Relaxed point defects in YHf3N4 (P63/mmc)

Each is one defect in a periodic cell, named by the atoms that it adds and removes. Nearby atoms may have rearranged, and its site needn't be the most stable one. Unless it was free, the lattice is the bulk crystal's, which may come from another functional.

Pd in place of one Y atom (Hf42N56PdY13), relaxed in r2SCAN:
112
Lattice="6.4849 5.6161 0 1.6212 -8.4242 0 -14.5911 -8.4242 -21.4892" pbc="T T T"
Hf -11.335 -14.04 -21.481
Hf -8.117 -8.414 -21.481
Hf -8.111 -2.82 -21.479
N -11.361 -12.165 -20.188
N -8.104 -12.146 -20.19
N -12.961 -9.355 -20.189
N -9.726 -9.372 -20.186
N -6.485 -9.358 -20.182
N -11.37 -6.564 -20.192
N -8.086 -6.566 -20.191
Hf -9.683 -13.077 -18.896
Hf -11.347 -10.295 -18.867
Hf -8.095 -10.286 -18.862
Hf -4.879 -10.295 -18.859
Hf -9.771 -7.464 -18.899
Hf -6.479 -7.508 -18.858
Hf -8.104 -4.732 -18.896
N -6.476 -11.357 -17.737
N -9.706 -11.221 -17.664
N -11.367 -8.414 -17.664
N -8.214 -8.366 -17.736
N -4.758 -8.359 -17.738
N -9.725 -5.618 -17.666
N -6.482 -5.642 -17.665
Pd -6.482 -9.365 -16.683
Y -8.054 -12.127 -16.103
Y -9.678 -9.342 -16.103
Y -3.302 -9.337 -16.102
Y -8.093 -6.618 -16.102
Y -4.866 -6.603 -16.104
Y -6.522 -3.716 -16.102
N -9.724 -5.618 -14.562
N -6.48 -5.637 -14.561
N -3.223 -5.604 -14.561
N -4.88 -2.799 -14.561
N -6.477 -11.292 -14.476
N -8.158 -8.397 -14.475
N -4.812 -8.391 -14.474
Hf -8.073 -10.278 -13.37
Hf -4.893 -10.28 -13.368
Hf -6.482 -7.524 -13.37
Hf -4.861 -4.679 -13.361
Hf -3.208 -7.465 -13.337
Hf -8.103 -4.718 -13.333
Hf -3.275 -1.853 -13.331
N -6.485 -9.359 -12.032
N -3.255 -9.359 -12.024
N -4.862 -6.546 -12.032
N -1.616 -6.541 -12.024
N -6.478 -3.748 -12.032
N -3.248 -3.749 -12.032
N -1.613 -0.947 -12.025
Hf -4.855 -8.425 -10.747
Hf -1.62 -8.425 -10.735
Hf -6.483 -5.615 -10.734
Hf -3.243 -5.612 -10.734
Hf -0.002 -5.623 -10.748
Hf -4.865 -2.81 -10.732
Hf -1.627 -2.802 -10.749
N -4.868 -10.293 -9.442
N -3.243 -7.486 -9.439
N 0 -7.49 -9.438
N -4.864 -4.682 -9.445
N -1.618 -4.679 -9.443
N -3.244 -1.873 -9.437
N -0.001 -1.874 -9.444
Hf -3.244 -9.358 -8.116
Hf -1.62 -6.553 -8.116
Hf 1.62 -6.553 -8.118
Hf -3.246 -3.745 -8.116
Hf -0.001 -3.744 -8.114
Hf -1.625 -0.938 -8.115
Hf 1.618 -0.933 -8.115
N -1.622 -8.423 -6.935
N -3.244 -5.616 -6.936
N -0.003 -5.615 -6.937
N 3.24 -5.614 -6.935
N -1.624 -2.808 -6.938
N 1.618 -2.808 -6.937
N -0.005 -0.001 -6.935
Y -0.004 -7.486 -5.371
Y -1.624 -4.678 -5.368
Y 1.619 -4.68 -5.369
Y -3.247 -1.871 -5.368
Y 0 -1.872 -5.368
Y 3.239 -1.871 -5.374
Y 1.618 0.935 -5.37
N -0.002 -5.615 -3.797
N 3.24 -5.617 -3.798
N -1.623 -2.806 -3.803
N 1.617 -2.808 -3.801
N 4.863 -2.809 -3.801
N -0.005 0.001 -3.798
N 3.241 0.002 -3.802
Hf 1.62 -6.551 -2.626
Hf -0.006 -3.743 -2.613
Hf 3.24 -3.74 -2.615
Hf -1.62 -0.94 -2.61
Hf 1.624 -0.934 -2.616
Hf 4.861 -0.938 -2.615
Hf 3.246 1.877 -2.611
N 1.622 -4.688 -1.292
N 4.861 -4.675 -1.306
N 0.005 -1.873 -1.305
N 3.241 -1.871 -1.294
N 6.492 -1.867 -1.295
N 1.614 0.939 -1.293
N 4.86 0.935 -1.306
Hf 1.618 -2.803 -0.01
Hf 4.861 -2.814 -0.011
Hf 3.25 -0.001 -0.01
Hf 4.863 2.81 -0.007

Pd in place of one Hf atom (Hf41N56PdY14), relaxed in r2SCAN:
112
Lattice="6.4849 5.6161 0 1.6212 -8.4242 0 -14.5911 -8.4242 -21.4892" pbc="T T T"
Pd -6.212 -11.055 -20.975
N -8.246 -12.26 -20.173
N -11.344 -12.176 -20.212
N -9.726 -9.36 -20.211
N -11.355 -6.552 -20.205
N -8.107 -6.543 -20.211
N -12.787 -9.51 -20.149
N -6.542 -9.125 -20.141
Hf -8.076 -10.306 -18.902
Hf -9.718 -7.481 -18.891
Hf -8.108 -4.643 -18.902
Hf -9.742 -13.125 -18.824
Hf -11.302 -10.311 -18.818
Hf -4.84 -10.288 -18.836
Hf -6.489 -7.442 -18.818
N -9.688 -11.239 -17.681
N -6.472 -11.226 -17.679
N -11.341 -8.421 -17.681
N -8.104 -8.425 -17.684
N -4.88 -8.436 -17.669
N -9.707 -5.607 -17.69
N -6.488 -5.585 -17.675
Y -8.096 -12.167 -16.122
Y -9.713 -9.356 -16.107
Y -6.488 -9.36 -16.118
Y -3.23 -9.358 -16.1
Y -4.855 -6.552 -16.097
Y -8.103 -6.546 -16.106
Y -6.476 -3.739 -16.115
N -6.479 -11.231 -14.539
N -8.103 -8.422 -14.546
N -4.858 -8.425 -14.541
N -9.72 -5.614 -14.545
N -6.482 -5.614 -14.542
N -3.236 -5.613 -14.543
N -4.859 -2.806 -14.545
Hf -4.861 -10.292 -13.363
Hf -6.484 -7.489 -13.363
Hf -3.232 -7.485 -13.365
Hf -8.103 -4.679 -13.359
Hf -4.86 -4.675 -13.368
Hf -1.616 -4.68 -13.36
Hf -3.238 -1.872 -13.359
N -6.482 -9.361 -12.039
N -3.241 -9.358 -12.04
N -4.862 -6.551 -12.041
N -1.621 -6.553 -12.039
N -6.481 -3.745 -12.039
N -3.242 -3.743 -12.039
N -1.617 -0.935 -12.04
Hf -4.864 -8.425 -10.745
Hf -1.618 -8.425 -10.746
Hf -6.484 -5.617 -10.743
Hf -3.241 -5.614 -10.746
Hf -0.002 -5.617 -10.747
Hf -4.864 -2.807 -10.744
Hf -1.62 -2.808 -10.746
N -4.864 -10.297 -9.453
N -3.243 -7.488 -9.454
N -0.001 -7.487 -9.453
N -4.864 -4.681 -9.454
N -1.622 -4.681 -9.451
N -3.244 -1.874 -9.453
N -0.002 -1.872 -9.453
Hf -3.244 -9.361 -8.131
Hf -4.869 -6.552 -8.133
Hf -1.623 -6.558 -8.129
Hf 1.619 -6.555 -8.136
Hf -3.249 -3.745 -8.131
Hf 0 -3.744 -8.133
Hf -1.623 -0.939 -8.135
N -3.247 -5.618 -6.951
N -0.005 -0.001 -6.951
N -1.625 -8.425 -6.946
N -0.002 -5.621 -6.949
N 3.237 -5.618 -6.947
N -1.625 -2.808 -6.949
N 1.617 -2.81 -6.945
Y -0.008 -7.497 -5.37
Y -1.627 -4.683 -5.391
Y 1.618 -4.686 -5.384
Y -3.247 -1.868 -5.384
Y -0.002 -1.873 -5.37
Y 3.228 -1.876 -5.385
Y 1.611 0.936 -5.37
N -0.004 -5.649 -3.831
N 3.233 -5.618 -3.815
N -1.608 -2.794 -3.833
N 1.616 -2.812 -3.813
N 4.854 -2.812 -3.815
N -0.01 -0.005 -3.813
N 3.209 0.007 -3.831
Hf -0.003 -3.782 -2.678
Hf 4.824 -0.93 -2.679
Hf 3.266 1.892 -2.679
Hf 1.611 -6.588 -2.588
Hf 3.236 -3.749 -2.624
Hf -1.599 -0.928 -2.585
Hf 1.585 -0.921 -2.589
N -0.007 -1.982 -1.365
N 6.377 -1.836 -1.364
N 1.715 0.992 -1.402
N 1.615 -4.676 -1.292
N 4.842 -4.693 -1.292
N 3.245 -1.876 -1.292
N 4.854 0.929 -1.294
Hf 3.229 -5.669 -0.001
Hf 1.576 -2.787 -0.017
Hf 4.912 -2.801 -0.008
Hf 3.194 -0.01 -0.018
Hf 6.499 -0.034 -0.03
Hf 4.872 2.857 -0.019

Pd in place of one N atom (Hf42N55PdY14), relaxed in r2SCAN:
112
Lattice="6.4849 5.6161 0 1.6212 -8.4242 0 -14.5911 -8.4242 -21.4892" pbc="T T T"
Hf -9.694 -11.2 -21.485
Hf -9.728 -5.614 -21.487
N -8.127 -12.191 -20.187
N -11.331 -12.138 -20.192
N -12.954 -9.397 -20.195
N -9.763 -9.357 -20.192
Pd -6.484 -9.361 -20.231
N -11.318 -6.563 -20.188
N -8.114 -6.518 -20.189
Hf -9.746 -13.133 -18.869
Hf -11.348 -10.296 -18.884
Hf -9.695 -7.493 -18.866
Hf -8.124 -4.649 -18.865
Hf -8.22 -10.367 -18.739
Hf -6.49 -7.355 -18.738
Hf -6.366 -1.931 -18.736
N -9.724 -5.616 -17.66
N -9.766 -11.267 -17.619
N -6.483 -11.255 -17.629
N -11.299 -8.442 -17.618
N -8.122 -8.409 -17.627
N -4.843 -8.415 -17.626
N -6.493 -5.564 -17.62
Y -8.102 -12.176 -16.073
Y -9.727 -9.357 -16.073
Y -6.486 -9.359 -16.112
Y -3.231 -9.353 -16.073
Y -4.859 -6.555 -16.071
Y -8.116 -6.55 -16.074
Y -6.485 -3.747 -16.073
N -6.485 -11.233 -14.519
N -8.105 -8.421 -14.519
N -4.86 -8.424 -14.519
N -9.726 -5.615 -14.525
N -6.484 -5.614 -14.519
N -3.244 -5.618 -14.519
N -4.86 -2.807 -14.519
Hf -4.865 -10.293 -13.348
Hf -6.484 -7.49 -13.345
Hf -3.236 -7.487 -13.331
Hf -8.108 -4.683 -13.332
Hf -4.863 -4.678 -13.335
Hf -1.618 -4.678 -13.346
Hf -3.244 -1.868 -13.33
N -6.485 -9.36 -12.024
N -3.246 -9.363 -12.024
N -4.868 -6.551 -12.021
N -1.624 -6.547 -12.022
N -6.483 -3.741 -12.02
N -3.24 -3.747 -12.022
N -1.613 -0.936 -12.023
Hf -4.861 -8.425 -10.741
Hf -1.622 -8.426 -10.735
Hf -6.489 -5.616 -10.734
Hf -3.24 -5.617 -10.737
Hf 0.001 -5.619 -10.741
Hf -4.86 -2.804 -10.734
Hf -1.625 -2.805 -10.74
N -4.866 -10.296 -9.451
N -4.865 -4.681 -9.453
N -1.621 -4.68 -9.452
N 0.003 -1.874 -9.453
N -3.244 -7.487 -9.45
N 0 -7.486 -9.449
N -3.242 -1.872 -9.448
Hf -3.243 -9.361 -8.132
Hf -4.866 -6.552 -8.127
Hf -1.62 -6.554 -8.13
Hf 1.621 -6.552 -8.131
Hf -3.245 -3.741 -8.13
Hf -0.003 -3.744 -8.13
Hf -1.623 -0.939 -8.132
N -1.623 -8.422 -6.954
N -3.243 -5.618 -6.955
N -1.622 -2.809 -6.951
N 1.621 -2.808 -6.954
N 0 0 -6.951
N -0.004 -5.617 -6.949
N 3.241 -5.614 -6.949
Y 0.006 -7.491 -5.399
Y -1.623 -4.679 -5.402
Y 1.615 -4.684 -5.402
Y -3.243 -1.872 -5.402
Y -0.001 -1.874 -5.402
Y 3.239 -1.872 -5.396
Y 1.619 0.943 -5.397
N -1.623 -2.809 -3.854
N 1.625 -2.808 -3.851
N 4.86 -2.803 -3.852
N 3.24 -0.005 -3.851
N -0.006 -5.621 -3.838
N 3.238 -5.614 -3.839
N 0.003 -0.001 -3.838
Hf 0.012 -3.736 -2.661
Hf 3.228 -3.746 -2.66
Hf 4.869 -0.952 -2.66
Hf -1.635 -0.929 -2.66
Hf 1.627 -0.923 -2.658
Hf 3.243 1.855 -2.66
Hf 1.622 -6.552 -2.613
N 1.621 -4.658 -1.354
N 4.915 -4.638 -1.361
N 0.01 -1.941 -1.361
N 6.465 -1.882 -1.355
N 1.64 0.925 -1.356
N 4.803 0.958 -1.36
N 3.242 -1.871 -1.311
Hf 3.389 -5.522 -0.122
Hf 0.009 -0.177 -0.12
Hf 6.329 0.077 -0.122
Hf 1.637 -2.856 0.001
Hf 3.2 0.015 0.001
